Relaxed structures: P63/mmc Nd(0001) on P-3m1 CaZn2As2(0001)

4 cells of Nd(0001) on 3 of CaZn2As2(0001), with [2-1-10] along [1-100]; the film is strained by −3.0% and −3.0% in the plane and +4.5% along its normal. The learned potential PET-MAD placed the film on the substrate, for up to three pairs of terminations. DFT then relaxed up to 6 Å on each side of the interface, with the rest of the substrate held and the rest of the film rigid, and the same atoms of each slab alone.

The interface (As24Ca12Nd16Zn24), relaxed in r2SCAN+rVV10:
76
Lattice="0 7.1596 0 -6.2004 -3.5798 0 0 0 50.4" pbc="T T F"
Zn -4.133 -2.385 6.737
Zn -2.067 1.195 6.737
Zn 0 4.774 6.737
As -2.07 -1.192 7.111
As -4.136 2.387 7.111
As -0.003 2.387 7.111
Ca -6.198 -3.575 9.05
Ca -4.131 0.005 9.05
Ca -2.064 3.585 9.05
As -4.134 -2.386 10.851
As -2.067 1.194 10.851
As 0 4.773 10.851
Zn -2.067 -1.193 11.618
Zn -4.134 2.386 11.618
Zn 0 2.386 11.618
Zn -4.134 -2.386 13.433
Zn -2.067 1.193 13.433
Zn 0 4.773 13.433
As -2.067 -1.193 14.205
As -4.134 2.386 14.205
As 0 2.386 14.205
Ca -4.134 0 16.007
Ca 0 0 16.007
Ca -2.067 3.58 16.007
As -4.134 -2.386 17.809
As -2.067 1.193 17.809
As 0 4.773 17.809
Zn -2.067 -1.193 18.581
Zn -4.134 2.386 18.581
Zn 0 2.386 18.581
Zn -4.134 -2.386 20.395
Zn -2.067 1.193 20.395
Zn 0 4.773 20.395
As -2.067 -1.193 21.168
As -4.134 2.386 21.168
As 0 2.386 21.168
Ca -4.134 0 22.97
Ca 0 0 22.97
Ca -2.067 3.58 22.97
As -4.134 -2.386 24.772
As -2.067 1.193 24.772
As 0 4.773 24.772
Zn -2.067 -1.193 25.544
Zn -4.134 2.386 25.544
Zn 0 2.386 25.544
Zn -4.134 -2.386 27.358
Zn -2.067 1.193 27.358
Zn 0 4.773 27.358
As -4.144 2.38 28.127
As 0 2.398 28.127
As -2.056 5.959 28.127
Ca -4.057 -0.044 29.928
Ca 0 0.086 29.93
Ca -2.142 3.534 29.93
As 0 4.772 31.396
As -2.067 1.189 32
As -4.131 4.767 32.015
Zn -6.199 -0.958 32.466
Zn -4.338 2.258 32.478
Zn -1.86 5.844 32.477
Nd -6.195 -2.866 34.569
Nd -3.491 -0.388 34.614
Nd -2.699 3.19 34.606
Nd 0.001 4.754 34.667
Nd -4.124 1.352 37.736
Nd -0.838 2.806 37.716
Nd -4.131 4.704 37.699
Nd -1.215 6.385 37.717
Nd -6.165 -2.48 40.754
Nd -3.065 -0.69 40.754
Nd -6.165 1.1 40.754
Nd -3.065 2.889 40.754
Nd -5.148 -0.703 43.737
Nd -2.048 1.087 43.737
Nd -5.148 2.877 43.737
Nd -2.048 4.667 43.737

The strained slab of P63/mmc Nd(0001) alone (Nd16), relaxed in r2SCAN+rVV10:
16
Lattice="0 7.1596 0 -6.2004 -3.5798 0 0 0 22.4" pbc="T T F"
Nd -2.429 2.268 6.818
Nd -5.547 -3.11 6.869
Nd -5.542 0.488 6.857
Nd -2.441 -1.32 6.973
Nd -3.453 0.481 9.748
Nd -0.358 2.267 9.735
Nd -3.457 4.044 9.757
Nd -0.339 5.841 9.773
Nd -5.474 -3.077 12.843
Nd -2.373 -1.287 12.843
Nd -5.474 0.503 12.843
Nd -2.373 2.293 12.843
Nd -4.457 -1.299 15.826
Nd -1.356 0.491 15.826
Nd -4.457 2.281 15.826
Nd -1.356 4.07 15.826
